Relaxed surfaces of Y3Pt4Si4 (Immm)

Miller indices refer to the conventional cell with roughly a = 13.4 Å, b = 7.0 Å, c = 4.2 Å. A slab's termination, or an adsorbate's site, needn't be the most stable one. Unless it was free, the lattice is the bulk crystal's, which may come from another functional.

A (121) slab (12 Pt, 12 Si and 9 Y atoms), relaxed in r2SCAN with the first 11 atoms held:
33
Lattice="7.8708 0 0 -2.622 9.449 0 0 0 21.9247" pbc="T T F"
Pt 0.552 6.651 10.262
Si 1.141 9.169 10.383
Si -0.017 0.886 10.609
Y -0.349 3.814 10.638
Pt 5.503 1.599 10.763
Y 3.711 7.741 10.962
Pt 4.541 4.435 11.162
Y 2.522 2.219 11.286
Si 2.19 5.148 11.316
Si -1.589 6.314 11.542
Pt -1.001 8.832 11.663
Pt -0.443 3.741 7.895
Si 0.096 6.046 7.947
Si 4.297 7.447 7.932
Y 6.245 0.741 7.993
Pt 2.018 7.669 8.262
Si 1.099 2.061 8.457
Y 2.722 4.798 8.471
Y -1.09 8.673 8.54
Pt 3.476 1.662 8.716
Si 5.228 3.325 8.9
Pt 5.75 5.832 8.932
Pt 4.294 0.202 12.992
Si 4.816 2.709 13.025
Pt 6.568 4.372 13.208
Y 0.641 6.81 13.384
Y 7.322 1.235 13.454
Si 1.074 3.972 13.467
Pt 5.404 7.813 13.663
Y 3.799 5.293 13.932
Pt 2.616 2.293 14.03
Si 3.125 8.036 13.993
Si -0.545 9.437 13.977

A (121) slab (12 Pt, 12 Si and 9 Y atoms), relaxed in r2SCAN with the first 17 atoms held:
33
Lattice="7.8708 0 0 -2.622 9.449 0 0 0 21.9247" pbc="T T F"
Pt -0.443 3.741 6.645
Y 6.245 0.741 6.743
Si 0.096 6.046 6.697
Si 4.297 7.447 6.682
Pt 2.018 7.669 7.012
Si 1.099 2.061 7.207
Y 2.722 4.798 7.221
Y -1.09 8.673 7.29
Pt 3.476 1.662 7.466
Si 5.228 3.325 7.65
Pt 5.75 5.832 7.682
Pt 0.552 6.651 9.012
Si 1.141 9.169 9.133
Si -0.017 0.886 9.359
Y -0.349 3.814 9.388
Pt 5.503 1.599 9.513
Y 3.711 7.741 9.712
Pt 4.487 4.582 9.887
Y 2.492 2.24 10.002
Si 2.13 5.18 10.223
Pt -0.955 8.792 10.267
Si -1.616 6.323 10.361
Pt 4.285 0.217 11.714
Si 4.792 2.748 11.725
Pt 6.543 4.386 11.967
Y 7.285 1.271 12.191
Si 1.052 3.99 12.244
Y 0.629 6.845 12.178
Pt 5.418 7.847 12.34
Si 2.047 0.015 12.627
Pt 2.604 2.307 12.741
Y 3.808 5.319 12.722
Si 3.134 8.066 12.73

A (121) slab with CO added as an adsorbate (1 C, 1 O, 12 Pt, 12 Si and 9 Y atoms), relaxed in r2SCAN with the first 17 atoms held:
35
Lattice="7.8708 0 0 -2.622 9.449 0 0 0 21.9247" pbc="T T F"
Pt -0.443 3.741 6.645
Y 6.245 0.741 6.743
Si 0.096 6.046 6.697
Si 4.297 7.447 6.682
Pt 2.018 7.669 7.012
Si 1.099 2.061 7.207
Y 2.722 4.798 7.221
Y -1.09 8.673 7.29
Pt 3.476 1.662 7.466
Si 5.228 3.325 7.65
Pt 5.75 5.832 7.682
Pt 0.552 6.651 9.012
Si 1.141 9.169 9.133
Si -0.017 0.886 9.359
Y -0.349 3.814 9.388
Pt 5.503 1.599 9.513
Y 3.711 7.741 9.712
Pt 4.471 4.565 9.895
Y 2.469 2.219 10.055
Si 2.148 5.199 10.241
Pt -0.966 8.78 10.255
Si -1.631 6.322 10.356
Pt 4.267 0.229 11.698
Si 4.786 2.752 11.678
Pt 6.535 4.383 11.953
Si 1.051 3.943 12.107
Y 7.269 1.288 12.203
Y 0.6 6.843 12.182
Pt 5.396 7.899 12.351
Si 2.045 0.056 12.598
Si 3.109 8.077 12.721
Y 3.833 5.336 12.839
Pt 2.646 2.365 12.982
C 3.179 3.281 14.579
O 3.576 4.308 15.037

A (121) slab with CO added as an adsorbate (1 C, 1 O, 12 Pt, 12 Si and 9 Y atoms), relaxed in r2SCAN with the first 17 atoms held:
35
Lattice="7.8708 0 0 -2.622 9.449 0 0 0 21.9247" pbc="T T F"
Pt -0.443 3.741 6.645
Y 6.245 0.741 6.743
Si 0.096 6.046 6.697
Si 4.297 7.447 6.682
Pt 2.018 7.669 7.012
Si 1.099 2.061 7.207
Y 2.722 4.798 7.221
Y -1.09 8.673 7.29
Pt 3.476 1.662 7.466
Si 5.228 3.325 7.65
Pt 5.75 5.832 7.682
Pt 0.552 6.651 9.012
Si 1.141 9.169 9.133
Si -0.017 0.886 9.359
Y -0.349 3.814 9.388
Pt 5.503 1.599 9.513
Y 3.711 7.741 9.712
Pt 4.479 4.599 9.886
Y 2.489 2.242 9.98
Si 2.131 5.205 10.236
Si -1.617 6.335 10.207
Pt -1.001 8.776 10.301
Pt 4.264 0.226 11.684
Si 4.778 2.796 11.687
Si 1.041 3.967 12.129
Pt 6.527 4.398 12.058
Y 7.243 1.327 12.188
Y 0.616 6.859 12.249
Pt 5.442 7.861 12.436
Si 2.037 0.088 12.598
Pt 2.622 2.353 12.725
Y 3.751 5.334 12.75
Si 3.119 8.093 12.715
C -1.676 6.1 13.385
O -0.789 6.311 14.197

A (121) slab with CO added as an adsorbate (1 C, 1 O, 12 Pt, 12 Si and 9 Y atoms), relaxed in r2SCAN with the first 17 atoms held:
35
Lattice="7.8708 0 0 -2.622 9.449 0 0 0 21.9247" pbc="T T F"
Pt -0.443 3.741 6.645
Y 6.245 0.741 6.743
Si 0.096 6.046 6.697
Si 4.297 7.447 6.682
Pt 2.018 7.669 7.012
Si 1.099 2.061 7.207
Y 2.722 4.798 7.221
Y -1.09 8.673 7.29
Pt 3.476 1.662 7.466
Si 5.228 3.325 7.65
Pt 5.75 5.832 7.682
Pt 0.552 6.651 9.012
Si 1.141 9.169 9.133
Si -0.017 0.886 9.359
Y -0.349 3.814 9.388
Pt 5.503 1.599 9.513
Y 3.711 7.741 9.712
Pt 4.477 4.559 9.899
Y 2.473 2.22 10.06
Si 2.143 5.194 10.228
Pt -0.968 8.782 10.258
Si -1.632 6.32 10.353
Pt 4.277 0.217 11.688
Si 4.773 2.735 11.714
Pt 6.545 4.359 11.954
Si 1.077 3.933 12.127
Y 7.273 1.279 12.197
Y 0.604 6.831 12.178
Pt 5.406 7.888 12.358
Si 2.057 0.059 12.589
Y 3.82 5.323 12.733
Si 3.113 8.062 12.729
Pt 2.638 2.352 13.053
C 2.882 2.48 14.946
O 2.978 2.611 16.084

A (121) slab (12 Pt, 12 Si and 9 Y atoms), relaxed in HSE06+D4 with the first 17 atoms held:
33
Lattice="7.8708 0 0 -2.622 9.449 0 0 0 21.9247" pbc="T T F"
Pt -0.443 3.741 6.645
Y 6.245 0.741 6.743
Si 0.096 6.046 6.697
Si 4.297 7.447 6.682
Pt 2.018 7.669 7.012
Si 1.099 2.061 7.207
Y 2.722 4.798 7.221
Y -1.09 8.673 7.29
Pt 3.476 1.662 7.466
Si 5.228 3.325 7.65
Pt 5.75 5.832 7.682
Pt 0.552 6.651 9.012
Si 1.141 9.169 9.133
Si -0.017 0.886 9.359
Y -0.349 3.814 9.388
Pt 5.503 1.599 9.513
Y 3.711 7.741 9.712
Pt 4.493 4.559 9.855
Y 2.477 2.234 9.968
Si 2.132 5.176 10.187
Pt -0.956 8.763 10.226
Si -1.607 6.311 10.279
Pt 4.245 0.203 11.65
Si 4.761 2.752 11.677
Pt 6.522 4.377 11.918
Y 7.253 1.281 12.148
Y 0.616 6.84 12.11
Si 1.048 4 12.183
Pt 5.381 7.87 12.275
Si 2.02 0.018 12.552
Pt 2.584 2.294 12.684
Y 3.777 5.325 12.651
Si 3.102 8.06 12.668

A (121) slab with CO added as an adsorbate (1 C, 1 O, 12 Pt, 12 Si and 9 Y atoms), relaxed in HSE06+D4 with the first 17 atoms held:
35
Lattice="7.8708 0 0 -2.622 9.449 0 0 0 21.9247" pbc="T T F"
Pt -0.443 3.741 6.645
Y 6.245 0.741 6.743
Si 0.096 6.046 6.697
Si 4.297 7.447 6.682
Pt 2.018 7.669 7.012
Si 1.099 2.061 7.207
Y 2.722 4.798 7.221
Y -1.09 8.673 7.29
Pt 3.476 1.662 7.466
Si 5.228 3.325 7.65
Pt 5.75 5.832 7.682
Pt 0.552 6.651 9.012
Si 1.141 9.169 9.133
Si -0.017 0.886 9.359
Y -0.349 3.814 9.388
Pt 5.503 1.599 9.513
Y 3.711 7.741 9.712
Pt 4.477 4.542 9.862
Y 2.457 2.212 10.021
Si 2.153 5.201 10.207
Pt -0.967 8.754 10.208
Si -1.624 6.309 10.287
Pt 4.238 0.214 11.64
Si 4.766 2.754 11.634
Pt 6.522 4.372 11.907
Si 1.051 3.945 12.049
Y 0.596 6.842 12.116
Y 7.245 1.293 12.16
Pt 5.373 7.908 12.278
Si 2.021 0.058 12.523
Si 3.088 8.065 12.663
Y 3.801 5.337 12.754
Pt 2.641 2.35 12.908
C 3.18 3.273 14.499
O 3.574 4.284 14.966
